Relaxed crystal structures

CuCl (Pa-3), relaxed in r2SCAN:
{"group": "Pa-3", "cell": {"a": 6.513}, "sites": [["Cu", "8c", 0.1191, 0.1191, 0.1191], ["Cl", "8c", 0.3433, 0.3433, 0.3433]]}

CuCl (P-3), relaxed in r2SCAN:
{"group": "P-3", "cell": {"a": 7.494, "c": 6.705}, "sites": [["Cu", "6g", 0.5672, 0.7487, 0.5846], ["Cl", "6g", 0.1752, 0.3166, 0.2707], ["Cu", "2d", "1/3", "2/3", 0.2828], ["Cl", "2d", "1/3", "2/3", 0.8321]]}

CuCl (F-43m), no spin, relaxed in r2SCAN:
{"group": "F-43m", "cell": {"a": 16.011}, "sites": [["Cu", "16e", 0.058, 0.058, 0.058], ["Cl", "24f", 0.1742, 0, 0], ["Cl", "16e", 0.1519, 0.1519, 0.1519], ["Cu", "24g", 0.1376, 0.25, 0.25]]}

CuCl (P63), relaxed in r2SCAN:
{"group": "P6_3", "cell": {"a": 9.32, "c": 6.234}, "sites": [["Cu", "2b", "2/3", "1/3", 0.005], ["Cl", "2b", "2/3", "1/3", 0.4118], ["Cu", "6c", 0.5588, 0.1434, 0.679], ["Cl", "6c", 0.4294, 0.0719, 0.9921]]}

CuCl (P3), no spin, relaxed in r2SCAN:
{"group": "P3", "cell": {"a": 12.834, "c": 3.735}, "sites": [["Cu", "1a", 0, 0, 0], ["Cl", "3d", 0.121, 0.2015, -0.0284], ["Cu", "3d", 0.197, 0.1626, 0.4518], ["Cl", "3d", 0.3419, 0.1182, 0.5655], ["Cu", "3d", 0.3939, 0.241, 0.0846], ["Cl", "3d", 0.4706, 0.438, -0.0348], ["Cu", "3d", 0.5585, 0.4139, 0.4391], ["Cl", "1c", "2/3", "1/3", 0.6377]]}

CuCl (I41/a), relaxed in r2SCAN:
{"group": "I4_1/a", "origin": 2, "cell": {"a": 6.434, "c": 15.535}, "sites": [["Cu", "16f", -0.0931, 0.0034, 0.0955], ["Cl", "16f", 0.7707, 0.0823, -0.0529]]}

CuCl (P21), no spin, relaxed in r2SCAN:
{"group": "P2_1", "cell": {"a": 9.293, "b": 6.225, "c": 13.002, "beta": 117.04}, "sites": [["Cu", "2a", 0.1757, 0.005, 0.3838], ["Cl", "2a", 0.1765, 0.4093, 0.382], ["Cu", "2a", 0.0808, 0.6808, 0.2527], ["Cu", "2a", 0.362, 0.6785, 0.4411], ["Cu", "2a", 0.088, 0.6769, 0.458], ["Cl", "2a", 0.9503, 0.9905, 0.2007], ["Cl", "2a", 0.4368, 0.9918, 0.4001], ["Cl", "2a", 0.1384, 0.9897, 0.5494], ["Cu", "2a", 0.9971, 0.1806, 0.0719], ["Cl", "2a", 0.0982, 0.5081, 0.098]]}
